Relaxed structures: Au(001) on ZrN(110) (rock salt structure)

The metal film is strained to fit the substrate, and the learned potential PET-MAD placed it. DFT then relaxed the substrate's upper half and the film's two nearest planes, with the rest of the film rigid.

The interface (44 Au, 36 N and 36 Zr atoms), relaxed in r2SCAN+rVV10:
116
Lattice="-6.4731 0 0 -3.2365 -13.7314 0 0 0 28.0141" pbc="T T F"
Zr -8.09 -11.441 5.529
Zr -4.854 -11.441 5.529
N -8.091 -9.154 5.5
N -4.854 -9.154 5.5
Zr -4.854 -6.864 5.529
Zr -1.617 -6.864 5.529
N -4.854 -4.577 5.5
N -1.617 -4.577 5.5
Zr -4.854 -2.287 5.529
Zr -1.617 -2.287 5.529
N -4.854 0.001 5.5
N -1.617 0.001 5.5
Zr -6.472 -9.153 6.931
Zr -3.235 -9.153 6.931
Zr -6.472 -4.576 6.931
Zr -3.235 -4.576 6.931
Zr -6.472 0.001 6.931
Zr -3.235 0.001 6.931
N -6.472 -11.442 6.994
N -3.236 -11.442 6.994
N -6.472 -6.865 6.994
N -3.236 -6.865 6.994
N -6.472 -2.287 6.994
N -3.236 -2.287 6.994
Zr -8.091 -11.443 8.633
Zr -4.855 -11.443 8.633
N -8.091 -9.154 8.634
N -4.855 -9.154 8.634
Zr -4.855 -6.866 8.633
Zr -1.618 -6.866 8.633
N -4.855 -4.577 8.634
N -1.618 -4.577 8.634
Zr -4.855 -2.288 8.633
Zr -1.618 -2.288 8.633
N -4.855 0 8.634
N -1.618 0 8.634
N -6.478 -6.864 10.24
N -3.239 -6.864 10.243
N -6.468 -11.442 10.253
N -3.236 -11.443 10.255
Zr -6.472 -9.156 10.285
Zr -3.234 -9.156 10.296
Zr -6.478 -4.571 10.288
Zr -3.243 -4.572 10.297
N -6.476 -2.287 10.254
N -3.243 -2.288 10.255
Zr -3.236 0 10.304
Zr -0.001 0 10.305
Zr -8.083 -11.443 11.941
N -8.082 -9.15 11.926
N -4.846 -9.148 11.929
Zr -4.863 -6.86 11.926
Zr -1.625 -6.859 11.929
N -4.872 -4.577 11.933
N -1.631 -4.574 11.932
Zr -1.626 -2.286 11.944
N -1.617 0.001 11.95
N -8.092 -13.729 11.951
Zr -4.848 -11.442 11.953
Zr -4.867 -2.286 11.952
N -6.47 -11.446 13.313
N -3.224 -11.421 13.32
N -6.479 -6.862 13.282
N -3.249 -6.858 13.281
N -6.486 -2.278 13.313
N -3.244 -2.303 13.326
Zr -3.22 -9.153 13.546
Zr -6.462 -9.1 13.518
Zr -6.494 -4.613 13.524
Zr -6.471 -13.718 13.559
Zr -3.259 -4.572 13.556
Zr -6.475 -0.019 13.566
Au -3.421 -6.849 15.706
Au -6.602 -11.374 15.784
Au -3.036 -11.414 15.795
Au -4.872 -9.211 15.826
Au -3.18 -2.364 15.8
Au -4.864 -13.593 15.946
Au -7.985 -8.864 15.857
Au -1.595 -4.801 15.869
Au -5.041 -4.586 15.894
Au -6.682 -2.292 15.874
Au -4.843 -0.113 15.931
Au -6.534 -6.162 17.978
Au -5.034 -2.498 18.139
Au -4.393 -11.196 18.169
Au -2.614 -7.523 18.224
Au -9.593 -13.714 18.287
Au -6.919 -12.559 18.256
Au -8.132 -10.114 18.273
Au -3.849 -5.045 18.299
Au -1.216 -3.693 18.321
Au -2.466 -1.27 18.26
Au -5.484 -8.644 18.365
Au -4.987 -13.091 20.364
Au -8.812 -11.843 20.364
Au -6.164 -10.595 20.364
Au -3.516 -9.346 20.364
Au -7.341 -8.098 20.364
Au -4.693 -6.849 20.364
Au -2.045 -5.601 20.364
Au -5.87 -4.353 20.364
Au -3.222 -3.105 20.364
Au -0.574 -1.856 20.364
Au -4.399 -0.608 20.364
Au -9.548 -13.715 22.414
Au -6.9 -12.467 22.414
Au -4.252 -11.219 22.414
Au -8.077 -9.97 22.414
Au -5.429 -8.722 22.414
Au -2.781 -7.474 22.414
Au -6.606 -6.225 22.414
Au -3.958 -4.977 22.414
Au -1.31 -3.729 22.414
Au -5.135 -2.48 22.414
Au -2.486 -1.232 22.414

The substrate's slab alone (36 N and 36 Zr atoms), relaxed in r2SCAN+rVV10:
72
Lattice="-6.4731 0 0 -3.2365 -13.7314 0 0 0 28.0141" pbc="T T F"
Zr -8.09 -11.441 5.529
Zr -4.854 -11.441 5.529
N -8.091 -9.154 5.5
N -4.854 -9.154 5.5
Zr -4.854 -6.864 5.529
Zr -1.617 -6.864 5.529
N -4.854 -4.577 5.5
N -1.617 -4.577 5.5
Zr -4.854 -2.287 5.529
Zr -1.617 -2.287 5.529
N -4.854 0.001 5.5
N -1.617 0.001 5.5
Zr -6.472 -9.153 6.931
Zr -3.235 -9.153 6.931
Zr -6.472 -4.576 6.931
Zr -3.235 -4.576 6.931
Zr -6.472 0.001 6.931
Zr -3.235 0.001 6.931
N -6.472 -11.442 6.994
N -3.236 -11.442 6.994
N -6.472 -6.865 6.994
N -3.236 -6.865 6.994
N -6.472 -2.287 6.994
N -3.236 -2.287 6.994
Zr -8.091 -11.443 8.633
Zr -4.855 -11.443 8.633
N -8.091 -9.154 8.634
N -4.855 -9.154 8.634
Zr -4.855 -6.866 8.633
Zr -1.618 -6.866 8.633
N -4.855 -4.577 8.634
N -1.618 -4.577 8.634
Zr -4.855 -2.288 8.633
Zr -1.618 -2.288 8.633
N -4.855 0 8.634
N -1.618 0 8.634
N -6.473 -11.443 10.257
N -3.236 -11.443 10.257
Zr -6.473 -9.154 10.295
Zr -3.236 -9.154 10.295
N -6.473 -6.866 10.257
N -3.236 -6.866 10.257
Zr -6.473 -4.577 10.295
Zr -3.236 -4.577 10.295
N -6.473 -2.289 10.257
N -3.236 -2.289 10.257
Zr -3.236 0 10.295
Zr 0 0 10.295
N -8.092 -9.155 11.916
N -4.855 -9.155 11.916
N -4.855 -4.578 11.916
N -1.619 -4.578 11.916
N -4.855 -0.001 11.916
N -1.619 -0.001 11.916
Zr -8.092 -11.444 11.975
Zr -4.855 -11.444 11.975
Zr -4.855 -6.867 11.975
Zr -1.619 -6.867 11.975
Zr -4.855 -2.289 11.975
Zr -1.619 -2.289 11.975
N -6.473 -11.443 13.405
N -3.237 -11.443 13.405
Zr -6.474 -9.155 13.379
Zr -3.237 -9.155 13.379
N -6.473 -6.866 13.405
N -3.237 -6.866 13.405
Zr -6.474 -4.578 13.379
Zr -3.237 -4.578 13.379
N -6.473 -2.289 13.405
N -3.237 -2.289 13.405
Zr -3.237 -0.001 13.379
Zr -0.001 -0.001 13.379

The strained film alone (44 Au atoms), relaxed in r2SCAN+rVV10:
44
Lattice="-6.4731 0 0 -3.2365 -13.7314 0 0 0 28.0141" pbc="T T F"
Au -5.15 -13.028 15.501
Au -8.975 -11.78 15.501
Au -6.327 -10.532 15.501
Au -3.679 -9.283 15.501
Au -7.504 -8.035 15.501
Au -4.856 -6.787 15.501
Au -2.208 -5.538 15.501
Au -6.033 -4.29 15.501
Au -3.385 -3.042 15.501
Au -0.737 -1.793 15.501
Au -4.562 -0.545 15.501
Au -3.236 -13.651 17.6
Au -7.061 -12.403 17.6
Au -4.413 -11.154 17.6
Au -8.238 -9.906 17.6
Au -5.59 -8.658 17.6
Au -2.942 -7.409 17.6
Au -6.767 -6.161 17.6
Au -4.118 -4.913 17.6
Au -1.47 -3.664 17.6
Au -5.295 -2.416 17.6
Au -2.647 -1.168 17.6
Au -5.144 -13.023 19.712
Au -8.969 -11.774 19.712
Au -6.321 -10.526 19.712
Au -3.673 -9.278 19.712
Au -7.498 -8.029 19.712
Au -4.85 -6.781 19.712
Au -2.202 -5.533 19.712
Au -6.027 -4.285 19.712
Au -3.379 -3.036 19.712
Au -0.731 -1.788 19.712
Au -4.556 -0.54 19.712
Au -3.232 -13.647 21.762
Au -7.057 -12.399 21.762
Au -4.409 -11.15 21.762
Au -8.234 -9.902 21.762
Au -5.586 -8.654 21.762
Au -2.938 -7.405 21.762
Au -6.763 -6.157 21.762
Au -4.115 -4.909 21.762
Au -1.467 -3.66 21.762
Au -5.292 -2.412 21.762
Au -2.644 -1.164 21.762
